Relaxed point defects in HgB4O7 (Pmn21)

Each is one defect in a periodic cell, named by the atoms that it adds and removes. Nearby atoms may have rearranged, and its site needn't be the most stable one. Unless it was free, the lattice is the bulk crystal's, which may come from another functional.

One O vacancy (B40Hg10O69, charge +2), loosely relaxed in r2SCAN:
119
Lattice="0 -4.3898 8.3871 0 8.7795 4.1935 -10.6776 -4.3898 0" pbc="T T T"
O -8.227 -1.642 1.519
O -2.38 -1.585 1.517
O -3.871 0.96 1.525
O -9.071 -3.807 1.78
O -10.662 -1.187 1.755
O -1.447 0.652 1.911
B -2.646 1.42 2.123
Hg -5.263 -1.221 2.22
B -1.271 -0.763 2.206
B -9.432 -0.678 2.233
B -1.286 3.634 2.206
B -8.324 -2.83 2.269
O -9.244 -5.371 3.602
O -7.744 -2.785 3.554
O -2.969 -2.78 3.607
O -9.239 -0.971 3.625
O -1.419 -1.009 3.631
O -7.684 1.634 3.596
O -2.956 1.606 3.615
O -9.211 3.426 3.611
O -1.444 3.401 3.631
O -2.963 5.983 3.625
O -5.365 -3.18 3.759
O -5.323 1.215 3.834
B -6.582 5.096 3.89
O -5.369 5.657 3.944
O -6.826 -0.632 3.973
O -3.834 -0.633 4.005
O -3.879 3.755 3.984
B -8.016 -1.381 4.226
B -2.649 -1.427 4.221
B -8.033 2.96 4.229
B -2.672 2.971 4.214
O -6.806 3.787 4.15
B -2.652 7.346 4.216
B -6.618 -3.66 4.254
B -4.071 -3.601 4.268
B -6.61 0.777 4.295
B -4.041 0.771 4.31
B -4.038 5.152 4.327
Hg -0.032 5.779 4.326
Hg -0.091 1.375 4.393
O -8.289 -5.992 5.673
O -6.777 -3.426 5.669
O -3.947 -3.34 5.7
O -8.296 -1.62 5.685
O -2.374 -1.597 5.709
O -6.761 0.991 5.717
O -3.912 1.003 5.735
O -8.312 2.748 5.699
O -2.394 2.796 5.713
O -3.91 5.402 5.734
O -0.002 -1.211 5.946
O -10.673 3.185 5.927
O -0.016 3.174 5.945
O -9.189 -3.759 6.096
O -1.517 -3.754 6.082
O -9.182 0.614 6.075
O -1.501 0.644 6.122
O -1.495 5.04 6.093
B -7.989 -2.986 6.287
B -2.696 -2.952 6.298
B -7.996 1.395 6.304
B -2.69 1.434 6.331
B -2.679 5.832 6.316
B -9.393 -5.164 6.392
Hg -5.331 -1.368 6.405
B -9.402 -0.782 6.39
B -1.283 -0.769 6.409
Hg -5.288 2.923 6.405
B -9.384 3.569 6.38
B -1.299 3.634 6.404
O -7.701 -7.228 7.772
O -9.218 -5.455 7.812
O -7.694 -2.808 7.78
O -2.969 -2.787 7.796
O -9.241 -1.034 7.805
O -1.43 -1.013 7.831
O -7.727 1.582 7.797
O -2.979 1.608 7.82
O -1.452 3.401 7.828
O -5.328 -3.197 8.035
O -5.345 1.195 8.05
O -6.839 3.743 8.092
O -6.811 -5.061 8.178
O -3.842 -5.043 8.164
O -6.82 -0.661 8.154
O -3.853 -0.648 8.227
O -3.87 3.756 8.205
B -7.986 -5.851 8.384
Hg -0.067 -2.997 8.415
B -8.01 -1.447 8.386
B -2.658 -1.431 8.417
B -8.022 2.952 8.368
B -2.67 2.968 8.423
B -6.618 -3.641 8.474
B -4.037 -3.64 8.474
B -6.626 0.739 8.483
B -4.065 0.766 8.518
Hg -0.027 1.417 8.491
Hg -0.038 5.759 8.486
O -6.751 -3.384 9.905
O -8.277 -1.587 9.887
O -2.372 -1.615 9.907
O -6.793 0.958 9.916
O -3.94 1.022 9.944
O -2.388 2.789 9.913
O 0 3.176 10.136
O -9.215 0.651 10.238
O -9.158 -3.728 10.26
O -1.511 0.64 10.268
B -8.034 1.427 10.425
B -7.975 -2.933 10.495
Hg -5.233 -1.481 10.492
B -2.693 1.429 10.515
Hg -5.285 3.119 10.532
B -9.393 -0.761 10.572
B -1.288 3.62 10.589
O -1.425 3.382 12.017

One Hg vacancy (B40Hg9O70, charge -1, atomic moments summing to 0.9 μB), loosely relaxed in r2SCAN:
119
Lattice="0 -4.3898 8.3871 0 8.7795 4.1935 -10.6776 -4.3898 0" pbc="T T T"
O -6.797 -3.411 1.515
O -8.309 -1.618 1.505
O -2.386 -1.604 1.503
O -3.879 0.986 1.512
O -10.675 -1.194 1.76
O -9.193 -3.761 1.996
O -1.484 0.628 1.992
B -8.026 -2.987 2.114
B -2.649 1.407 2.113
Hg -5.345 -1.396 2.193
B -9.391 -0.769 2.187
B -1.28 -0.76 2.199
B -1.28 3.62 2.188
O -9.279 -5.462 3.631
O -7.693 -2.775 3.609
O -2.967 -2.802 3.603
O -1.401 -1.07 3.63
O -9.231 -0.993 3.617
O -7.699 1.588 3.597
O -2.98 1.618 3.608
O -9.24 3.351 3.601
O -1.445 3.398 3.617
O -2.983 5.98 3.596
O -5.337 -3.205 3.823
O -5.332 1.204 3.828
O -5.357 5.604 3.844
O -6.813 -0.642 3.982
O -3.819 -0.641 3.968
O -6.839 3.746 3.96
O -3.865 3.752 3.984
Hg 0.001 1.379 4.125
B -8.005 -1.43 4.2
B -2.644 -1.447 4.209
B -8.025 2.955 4.19
B -2.671 2.962 4.201
B -2.648 7.342 4.192
B -6.626 -3.628 4.285
B -4.054 -3.632 4.296
B -6.613 0.766 4.288
B -4.047 0.764 4.283
Hg -10.675 1.444 4.295
B -6.648 5.149 4.285
B -4.071 5.158 4.29
O -8.299 -5.991 5.708
O -6.763 -3.397 5.71
O -3.92 -3.363 5.718
O -8.279 -1.593 5.691
O -2.375 -1.602 5.706
O -6.762 1.006 5.714
O -3.91 0.992 5.711
O -8.291 2.786 5.697
O -2.395 2.797 5.692
O -3.916 5.396 5.716
O 0.001 3.176 5.912
O 0 7.555 5.945
O -10.675 -5.598 6.043
O -1.527 -3.774 6.023
O -9.181 -3.734 6.009
O -1.493 0.655 6.005
O -9.179 0.635 6.07
O -1.499 5.025 6.068
B -7.994 -2.957 6.282
B -2.667 -2.966 6.305
B -7.997 1.426 6.297
B -2.679 1.432 6.281
B -2.679 5.816 6.297
B -9.362 -5.114 6.406
Hg -5.325 -1.391 6.405
B -9.396 -0.771 6.375
B -1.31 -0.724 6.405
Hg -5.35 3.012 6.402
B -9.397 3.629 6.393
B -1.279 3.62 6.376
O -7.74 -7.17 7.794
O -9.167 -5.226 7.816
O -7.701 -2.803 7.782
O -2.932 -2.781 7.79
O -9.247 -1.029 7.797
O -1.503 -0.839 7.814
O -7.71 1.589 7.798
O -2.962 1.583 7.783
O -1.428 3.365 7.798
O -5.32 -3.185 8.03
O -5.34 1.2 8.021
O -6.797 -5.054 8.219
O -3.831 -5.031 8.154
O -3.871 -0.667 8.212
O -6.83 -0.648 8.188
O -6.862 3.747 8.165
O -3.846 3.736 8.188
B -8.037 -5.827 8.417
B -8.021 -1.443 8.394
B -2.633 -1.439 8.414
B -8.037 2.941 8.405
B -2.652 2.944 8.395
B -6.602 -3.634 8.486
B -4.024 -3.628 8.478
Hg -10.675 -3.012 8.52
B -6.623 0.762 8.491
B -4.06 0.753 8.481
Hg 0 5.752 8.553
O -6.756 -3.378 9.906
O -8.296 -1.618 9.879
O -2.363 -1.615 9.89
O -6.755 1.029 9.913
O -3.91 0.999 9.903
O -2.378 2.77 9.88
O -10.675 -1.199 10.108
O -9.147 0.618 10.217
O -9.171 -3.755 10.264
O -1.497 0.637 10.27
B -7.991 -2.961 10.489
B -8.007 1.426 10.502
B -2.682 1.426 10.489
Hg -5.322 -1.393 10.577
B -9.397 -0.755 10.586
Hg -5.341 2.998 10.598
B -1.275 3.633 10.586
O -1.433 3.346 11.988

One B vacancy (B39Hg10O70, charge -3), loosely relaxed in r2SCAN:
119
Lattice="0 -4.3898 8.3871 0 8.7795 4.1935 -10.6776 -4.3898 0" pbc="T T T"
O -6.764 -3.435 1.493
O -2.392 -1.606 1.486
O -3.898 1.01 1.502
O -8.311 -1.628 1.551
O -0.024 3.218 1.656
O -9.207 -3.795 1.79
O -1.49 0.609 1.859
B -7.997 -3.034 2.142
B -2.658 1.419 2.085
B -1.297 3.643 2.15
B -1.273 -0.797 2.178
B -9.437 -0.69 2.183
Hg -5.521 -1.392 2.318
O -7.787 -3.001 3.54
O -9.216 -5.397 3.6
O -3.025 -2.776 3.583
O -1.41 -1.077 3.593
O -9.441 -0.692 3.584
O -7.688 1.55 3.604
O -2.909 1.631 3.578
O -9.246 3.335 3.634
O -1.45 3.459 3.577
O -2.962 5.989 3.584
O -5.343 5.577 3.799
O -5.395 -3.217 3.859
O -3.777 -0.57 3.917
O -5.265 1.365 3.857
O -6.841 3.726 3.949
O -3.838 3.751 3.985
O -6.494 -0.622 4.111
B -2.665 -1.415 4.175
B -8.012 2.919 4.198
B -2.624 2.98 4.183
B -2.664 7.351 4.193
B -6.725 -3.648 4.279
B -4.101 -3.631 4.285
Hg -10.151 -2.695 4.291
B -6.505 0.769 4.307
B -3.994 0.812 4.267
Hg -10.568 1.169 4.306
B -6.623 5.129 4.275
B -4.061 5.154 4.277
O -8.328 -6.005 5.712
O -6.867 -3.447 5.729
O -3.916 -3.413 5.7
O -2.4 -1.597 5.671
O -3.862 1.02 5.698
O -6.724 1.076 5.736
O -8.288 2.77 5.697
O -2.344 2.799 5.689
O -3.934 5.403 5.696
O -8.328 -1.613 5.911
O -0.016 -1.242 5.938
O 0 7.51 5.91
O -10.667 -1.167 6.03
O -1.502 -3.741 6.056
Hg -5.615 -1.357 6.139
O -1.471 0.643 6.08
O -1.524 5.04 6.099
O -9.249 -3.76 6.196
O -9.148 0.638 6.183
B -2.703 -2.954 6.276
B -7.975 1.425 6.321
B -2.641 1.426 6.283
B -2.716 5.829 6.292
B -9.424 -5.182 6.415
B -8.047 -2.919 6.363
B -1.299 -0.756 6.364
Hg -5.339 3.005 6.379
B -9.401 3.598 6.358
B -1.291 3.644 6.415
B -9.332 -0.784 6.489
O -7.708 -7.188 7.81
O -9.267 -5.466 7.829
O -2.977 -2.796 7.769
O -1.457 -1.017 7.783
O -7.707 1.581 7.822
O -2.96 1.603 7.792
O -1.461 3.405 7.835
O -7.73 -2.801 7.879
O -9.261 -0.961 7.947
O -5.354 -3.194 8.006
O -5.342 1.2 8.035
O -3.869 3.743 8.149
O -6.858 -5.039 8.221
O -3.864 -5.04 8.159
O -6.818 -0.653 8.222
O -3.861 -0.648 8.167
O -6.782 3.661 8.258
Hg -10.672 -3 8.429
B -2.683 -1.433 8.366
B -8.009 2.934 8.409
B -2.683 2.96 8.399
B -8.041 -5.842 8.453
B -6.625 -3.623 8.508
B -4.071 -3.63 8.467
Hg -0.019 -3.013 8.492
B -8.014 -1.427 8.469
B -4.06 0.748 8.47
B -6.615 0.755 8.505
Hg -10.666 1.387 8.464
O -6.714 -3.37 9.936
O -2.378 -1.613 9.863
O -6.779 1.011 9.926
O -3.921 1.004 9.899
O -2.407 2.803 9.892
O -8.259 -1.585 9.951
O -9.12 -3.733 10.11
O -0.007 3.173 10.148
O -1.523 0.651 10.195
O -9.196 0.632 10.323
B -7.964 -2.971 10.5
Hg -5.307 -1.367 10.549
B -8.008 1.423 10.52
B -2.693 1.436 10.475
B -9.399 -0.784 10.618
Hg -5.4 3.082 10.576
B -1.29 3.635 10.587
O -1.456 3.416 11.998

One B vacancy (B39Hg10O70, charge -2, atomic moments summing to 0.9 μB), loosely relaxed in r2SCAN:
119
Lattice="0 -4.3898 8.3871 0 8.7795 4.1935 -10.6776 -4.3898 0" pbc="T T T"
O -6.758 -3.411 1.491
O -8.312 -1.607 1.547
O -2.39 -1.623 1.491
O -3.908 0.991 1.505
O -0.018 3.208 1.681
O -9.196 -3.779 1.81
O -1.499 0.607 1.858
B -7.99 -3.004 2.146
B -2.669 1.404 2.089
Hg -5.392 -1.438 2.168
B -1.273 -0.792 2.185
B -9.423 -0.679 2.182
B -1.299 3.63 2.16
O -7.767 -2.951 3.539
O -9.207 -5.373 3.609
O -2.991 -2.802 3.588
O -1.427 -1.054 3.599
O -9.408 -0.676 3.589
O -7.718 1.575 3.609
O -2.946 1.591 3.586
O -9.248 3.373 3.642
O -1.455 3.405 3.583
O -2.963 5.969 3.587
O -5.371 -3.18 3.83
O -5.317 1.237 3.842
O -5.338 5.586 3.804
O -3.824 -0.635 3.949
O -6.573 -0.611 3.956
O -6.833 3.731 3.963
O -3.856 3.724 3.978
B -2.657 -1.443 4.185
B -8.023 2.947 4.208
B -2.64 2.947 4.188
B -2.66 7.333 4.196
B -6.704 -3.594 4.266
B -4.09 -3.626 4.277
Hg -10.163 -2.704 4.276
B -6.614 0.783 4.294
B -4.02 0.757 4.283
Hg -10.583 1.171 4.296
B -6.622 5.142 4.271
B -4.06 5.137 4.268
O -8.312 -5.987 5.715
O -6.82 -3.358 5.718
O -3.924 -3.397 5.699
O -2.389 -1.611 5.679
O -6.78 0.987 5.717
O -3.89 1.003 5.701
O -8.283 2.772 5.703
O -2.363 2.781 5.687
O -3.917 5.377 5.695
O -8.311 -1.565 5.902
O -0.003 -1.224 5.936
O -10.673 3.13 5.93
O -10.667 -1.195 6.021
O -1.505 -3.754 6.06
O -1.487 0.635 6.085
O -1.509 5.022 6.085
O -9.212 -3.741 6.159
O -9.191 0.658 6.21
B -2.697 -2.967 6.28
B -8.032 -2.877 6.343
Hg -5.515 -1.39 6.284
B -7.999 1.418 6.329
B -2.656 1.414 6.287
B -2.691 5.807 6.291
B -9.408 -5.156 6.409
B -1.289 -0.759 6.37
Hg -5.352 3.021 6.411
B -9.397 3.613 6.371
B -1.289 3.626 6.407
B -9.343 -0.777 6.49
O -7.711 -7.179 7.809
O -9.256 -5.429 7.828
O -2.977 -2.808 7.774
O -1.45 -1.03 7.792
O -7.698 1.603 7.819
O -2.971 1.596 7.791
O -1.464 3.391 7.827
O -7.722 -2.786 7.871
O -9.27 -0.963 7.948
O -5.347 -3.196 8.008
O -5.341 1.198 8.026
O -3.862 -0.659 8.149
O -3.867 -5.056 8.17
O -6.847 -5.028 8.232
O -6.823 -0.641 8.226
O -3.875 3.739 8.168
O -6.774 3.7 8.273
B -2.677 -1.446 8.371
Hg 0 1.408 8.44
B -8.002 2.959 8.415
B -2.683 2.953 8.401
B -8.038 -5.826 8.452
B -6.627 -3.609 8.509
B -4.067 -3.641 8.469
Hg -0.004 -3.012 8.497
B -8.023 -1.419 8.467
B -4.057 0.744 8.468
B -6.619 0.768 8.505
Hg -10.655 1.39 8.473
O -6.721 -3.337 9.933
O -2.387 -1.622 9.87
O -6.774 1.023 9.925
O -3.92 0.982 9.895
O -2.405 2.786 9.892
O -8.265 -1.567 9.952
O -9.127 -3.716 10.109
O -1.517 0.639 10.217
O -0.004 3.18 10.154
O -9.195 0.649 10.312
B -7.977 -2.947 10.488
Hg -5.314 -1.363 10.543
B -8.006 1.438 10.517
B -2.694 1.42 10.477
B -9.403 -0.763 10.619
Hg -5.391 3.071 10.567
B -1.291 3.624 10.591
O -1.453 3.391 12.002

One interstitial O atom (B40Hg10O71, charge -2), loosely relaxed in r2SCAN:
121
Lattice="0 -4.3898 8.3871 0 8.7795 4.1935 -10.6776 -4.3898 0" pbc="T T T"
O -8.414 -1.553 1.489
O -2.349 -1.649 1.521
O -3.937 1.119 1.527
O -6.876 -3.276 1.591
O -10.672 -1.148 1.742
O -9.277 -3.784 1.846
O -1.542 0.642 1.804
B -2.69 1.463 2.097
B -8.161 -2.884 2.169
B -1.316 -0.749 2.168
B -9.41 -0.622 2.158
B -1.271 3.639 2.214
Hg -5.418 -1.553 2.348
O -9.417 -5.56 3.569
O -2.914 -2.717 3.61
O -8.189 -2.584 3.562
O -1.457 -0.889 3.602
O -9.281 -0.577 3.612
O -2.951 1.589 3.602
O -7.718 1.656 3.563
O -1.404 3.333 3.628
O -9.252 3.42 3.612
O -2.992 5.993 3.621
O -7.264 -4.766 3.68
O -5.267 -3.357 3.833
O -5.341 1.226 3.826
O -6.861 -0.612 3.946
O -3.876 -0.636 4.02
O -3.808 3.731 3.99
O -5.338 5.552 3.984
O -6.864 3.789 4.066
Hg -10.599 -3.052 4.245
B -2.645 -1.381 4.206
B -8.135 -1.302 4.161
B -2.633 2.93 4.219
B -8.042 2.988 4.214
B -2.635 7.337 4.245
B -3.932 -3.667 4.278
B -6.627 0.796 4.263
B -4.072 0.782 4.298
Hg -10.643 1.336 4.285
B -4.016 5.103 4.365
B -6.68 5.178 4.391
B -6.265 -4.182 4.592
O -8.282 -5.976 5.648
O -3.824 -3.405 5.693
O -6.756 -3.333 5.682
O -2.338 -1.593 5.694
O -8.31 -1.534 5.676
O -6.785 1.032 5.682
O -3.908 1.028 5.714
O -8.355 2.778 5.68
O -2.343 2.771 5.706
O -3.83 5.332 5.759
O -10.657 -5.573 5.896
O -10.637 -1.215 5.869
O -0.062 7.553 5.861
O -9.159 -3.732 6.021
O -1.455 -3.761 6.065
O -1.486 0.637 6.077
O -9.191 0.663 6.112
B -7.976 -2.932 6.218
O -1.436 4.989 6.205
B -9.369 -5.136 6.34
B -2.64 -2.966 6.289
Hg -5.349 -1.447 6.341
B -7.996 1.44 6.296
B -2.677 1.415 6.305
B -9.469 3.578 6.342
B -1.254 -0.76 6.371
B -9.376 -0.749 6.377
B -1.222 3.555 6.392
B -2.627 5.792 6.35
Hg -5.361 3.008 6.679
O -7.696 -7.122 7.798
O -9.249 -5.352 7.764
O -7.72 -2.758 7.762
O -2.916 -2.809 7.793
O -9.256 -0.976 7.799
O -1.383 -1.026 7.802
O -7.676 1.63 7.778
O -2.951 1.56 7.804
O -1.263 3.17 7.807
O -5.318 -3.21 7.991
O -5.316 1.098 8.031
O -3.508 3.833 7.982
O -3.801 -0.687 8.104
O -6.847 -0.64 8.09
O -6.884 -4.966 8.324
O -3.792 -5.01 8.331
B -8.109 2.989 8.331
B -8.055 -5.758 8.423
Hg -10.63 -3.04 8.431
B -8.024 -1.401 8.357
B -2.622 -1.447 8.378
B -2.556 2.901 8.387
Hg -10.656 -7.389 8.458
B -6.617 -3.565 8.491
B -4.045 -3.601 8.516
B -6.622 0.737 8.486
B -4.028 0.694 8.49
Hg -10.675 1.34 8.452
O -5.606 3.422 9.158
O -6.721 -3.204 9.891
O -2.351 -1.571 9.887
O -8.295 -1.504 9.873
O -3.838 0.847 9.913
O -6.837 0.872 9.905
O -2.377 2.758 9.886
O -9.131 -3.661 10.088
O -10.669 -1.206 10.134
O -9.239 0.705 10.324
B -7.977 -2.85 10.446
O -1.452 0.662 10.364
B -7.992 1.44 10.479
B -2.675 1.392 10.508
Hg -5.348 -1.307 10.625
B -9.407 -0.719 10.582
B -1.273 3.603 10.583
Hg -5.269 2.882 11.003
O -1.434 3.361 11.999

One interstitial O atom (B40Hg10O71, charge -1, atomic moments summing to 0.9 μB), loosely relaxed in r2SCAN:
121
Lattice="0 -4.3898 8.3871 0 8.7795 4.1935 -10.6776 -4.3898 0" pbc="T T T"
O -8.4 -1.554 1.495
O -2.358 -1.64 1.515
O -3.931 1.084 1.522
O -6.864 -3.295 1.599
O -10.676 -1.156 1.743
O -9.266 -3.778 1.83
O -1.53 0.641 1.814
B -2.687 1.451 2.093
B -8.151 -2.886 2.163
B -1.307 -0.752 2.17
B -9.413 -0.634 2.164
B -1.278 3.637 2.207
Hg -5.423 -1.499 2.313
O -9.383 -5.503 3.583
O -2.9 -2.733 3.605
O -8.148 -2.623 3.566
O -1.446 -0.907 3.604
O -9.277 -0.618 3.616
O -7.717 1.641 3.57
O -2.954 1.584 3.598
O -1.416 3.343 3.624
O -9.248 3.41 3.615
O -2.991 5.984 3.619
O -7.172 -4.831 3.767
O -5.259 -3.294 3.837
O -5.339 1.217 3.83
O -6.854 -0.626 3.96
O -3.869 -0.646 4.002
O -3.825 3.722 4.002
O -5.345 5.543 3.972
O -6.855 3.774 4.072
B -2.639 -1.387 4.204
B -8.127 -1.326 4.164
B -2.637 2.926 4.215
B -8.041 2.977 4.217
B -2.633 7.33 4.236
B -3.921 -3.641 4.26
Hg -10.603 -3.037 4.253
B -6.629 0.785 4.267
B -4.065 0.768 4.286
Hg -10.638 1.328 4.282
B -4.02 5.104 4.359
B -6.682 5.166 4.392
B -6.24 -4.046 4.59
O -8.283 -5.983 5.667
O -3.825 -3.422 5.684
O -6.74 -3.301 5.701
O -2.346 -1.597 5.692
O -8.313 -1.541 5.68
O -6.782 1.036 5.691
O -3.9 1.009 5.711
O -8.345 2.782 5.692
O -2.349 2.767 5.703
O -3.847 5.343 5.757
O -10.658 -5.58 5.902
O -10.644 -1.216 5.877
O -0.051 7.547 5.876
O -9.149 -3.737 6.029
O -1.454 -3.758 6.079
O -1.48 0.635 6.077
O -9.193 0.664 6.115
B -7.981 -2.922 6.238
O -1.447 4.994 6.168
B -2.644 -2.969 6.291
B -8.003 1.443 6.301
B -2.666 1.409 6.302
B -9.459 3.592 6.344
B -2.63 5.798 6.333
B -9.377 -5.134 6.356
Hg -5.336 -1.4 6.361
B -9.382 -0.75 6.381
B -1.258 -0.765 6.374
B -1.232 3.568 6.386
Hg -5.299 2.965 6.499
O -7.702 -7.136 7.808
O -9.255 -5.358 7.775
O -7.72 -2.755 7.769
O -2.932 -2.805 7.789
O -9.256 -0.977 7.804
O -1.399 -1.024 7.802
O -7.693 1.63 7.79
O -2.949 1.565 7.801
O -1.293 3.217 7.806
O -5.323 -3.208 7.99
O -5.324 1.144 8.029
O -3.576 3.816 7.99
O -3.819 -0.674 8.117
O -6.844 -0.631 8.102
O -6.885 -4.974 8.298
O -3.805 -5.021 8.286
B -8.061 -5.767 8.426
Hg -10.64 -3.026 8.446
B -8.024 -1.399 8.367
B -2.635 -1.442 8.381
B -2.571 2.909 8.382
B -8.121 2.96 8.369
Hg -10.669 -7.385 8.459
B -6.621 -3.569 8.489
B -4.049 -3.603 8.505
B -6.623 0.746 8.49
B -4.037 0.715 8.488
Hg -0.004 5.731 8.463
O -5.592 3.487 9.122
O -6.726 -3.232 9.894
O -2.364 -1.579 9.886
O -8.29 -1.515 9.879
O -6.823 0.896 9.911
O -3.86 0.881 9.912
O -2.385 2.767 9.883
O -9.142 -3.667 10.108
O -10.671 -1.21 10.133
O -9.232 0.692 10.32
O -1.465 0.658 10.34
B -7.981 -2.866 10.452
B -7.996 1.426 10.494
B -2.679 1.397 10.501
Hg -5.346 -1.328 10.615
B -9.405 -0.731 10.585
B -1.272 3.604 10.585
Hg -5.288 2.88 11.002
O -1.432 3.354 11.999

One interstitial Hg atom (B40Hg11O70, charge +2), loosely relaxed in r2SCAN:
121
Lattice="0 -4.3898 8.3871 0 8.7795 4.1935 -10.6776 -4.3898 0" pbc="T T T"
O -6.8 -3.377 1.527
O -8.339 -1.619 1.521
O -2.354 -1.614 1.518
O -3.926 1.075 1.541
O -10.668 -1.213 1.76
O -1.516 0.646 1.848
O -9.206 -3.767 2.01
B -8.024 -2.953 2.137
B -2.669 1.451 2.117
Hg -5.336 -1.389 2.22
B -9.398 -0.749 2.213
B -1.288 -0.744 2.191
B -1.261 3.624 2.214
O -9.394 -5.561 3.623
O -7.712 -2.69 3.61
O -2.957 -2.691 3.607
O -9.239 -0.924 3.638
O -1.434 -0.916 3.622
O -7.735 1.611 3.614
O -2.941 1.609 3.615
O -9.279 3.398 3.637
O -1.406 3.393 3.64
O -2.962 6.01 3.609
O -5.339 -3.252 3.813
O -5.334 1.248 3.836
O -7.149 -4.88 3.907
O -5.342 5.579 3.864
O -6.811 -0.613 3.987
O -3.861 -0.617 3.991
O -6.877 3.77 3.963
O -3.808 3.768 3.966
B -8.029 -1.365 4.22
B -2.637 -1.361 4.215
B -8.078 2.959 4.217
B -2.608 2.955 4.221
B -2.624 7.361 4.24
B -6.693 -3.514 4.297
B -3.984 -3.507 4.297
B -6.634 0.772 4.277
B -4.035 0.768 4.282
Hg -0.004 1.353 4.301
B -6.666 5.187 4.301
B -4.019 5.186 4.3
Hg -0.001 5.723 4.329
Hg -5.333 2.981 5.543
O -8.306 -6.015 5.708
O -6.756 -3.346 5.716
O -3.921 -3.325 5.713
O -8.283 -1.579 5.713
O -2.366 -1.578 5.711
O -6.765 1.024 5.712
O -3.899 1.011 5.716
O -8.315 2.789 5.711
O -2.359 2.783 5.712
O -3.885 5.403 5.721
O -10.668 -5.59 5.927
O -10.653 -1.197 5.872
O -0.025 7.582 5.889
O -9.163 -3.755 6.027
O -1.519 -3.761 6.026
O -9.173 0.642 6.101
O -1.485 0.64 6.129
O -1.478 5.012 6.186
B -8.006 -2.951 6.301
B -2.668 -2.944 6.303
B -8.002 1.43 6.314
B -2.665 1.424 6.32
B -2.656 5.827 6.324
B -9.402 -5.146 6.392
Hg -5.337 -1.378 6.395
B -9.388 -0.769 6.389
B -1.259 -0.773 6.405
B -9.44 3.585 6.405
B -1.235 3.585 6.398
Hg -5.347 -5.703 6.776
O -7.724 -7.157 7.803
O -9.248 -5.356 7.816
O -7.759 -2.831 7.805
O -2.922 -2.83 7.807
O -1.366 -1.057 7.829
O -9.288 -1.028 7.811
O -7.689 1.59 7.81
O -2.985 1.596 7.813
O -1.285 3.233 7.814
O -5.342 -3.198 8.027
O -5.338 0.893 8.022
O -3.531 3.905 8.109
O -6.902 -0.727 8.181
O -3.756 -0.718 8.16
O -6.856 -5.02 8.293
O -3.836 -5.021 8.286
Hg -5.338 2.947 8.276
B -8.065 -5.809 8.438
B -8.097 -1.48 8.411
B -2.578 -1.485 8.414
B -8.171 2.916 8.427
B -2.506 2.922 8.427
Hg -10.664 -7.433 8.527
B -6.638 -3.593 8.52
B -4.046 -3.594 8.518
Hg -10.644 -3.085 8.502
B -6.697 0.624 8.523
B -3.976 0.624 8.519
Hg -0.051 5.716 8.493
O -6.758 -3.314 9.93
O -8.342 -1.599 9.907
O -2.348 -1.597 9.91
O -6.797 0.945 9.921
O -3.882 0.934 9.917
O -2.376 2.762 9.902
O -0.019 3.177 10.142
O -9.169 -3.751 10.246
O -9.216 0.642 10.301
O -1.471 0.639 10.307
B -8.014 -2.938 10.505
Hg -5.341 -1.383 10.473
B -8.027 1.406 10.508
B -2.659 1.406 10.509
B -9.43 -0.764 10.596
B -1.284 3.628 10.596
O -1.444 3.422 12.012
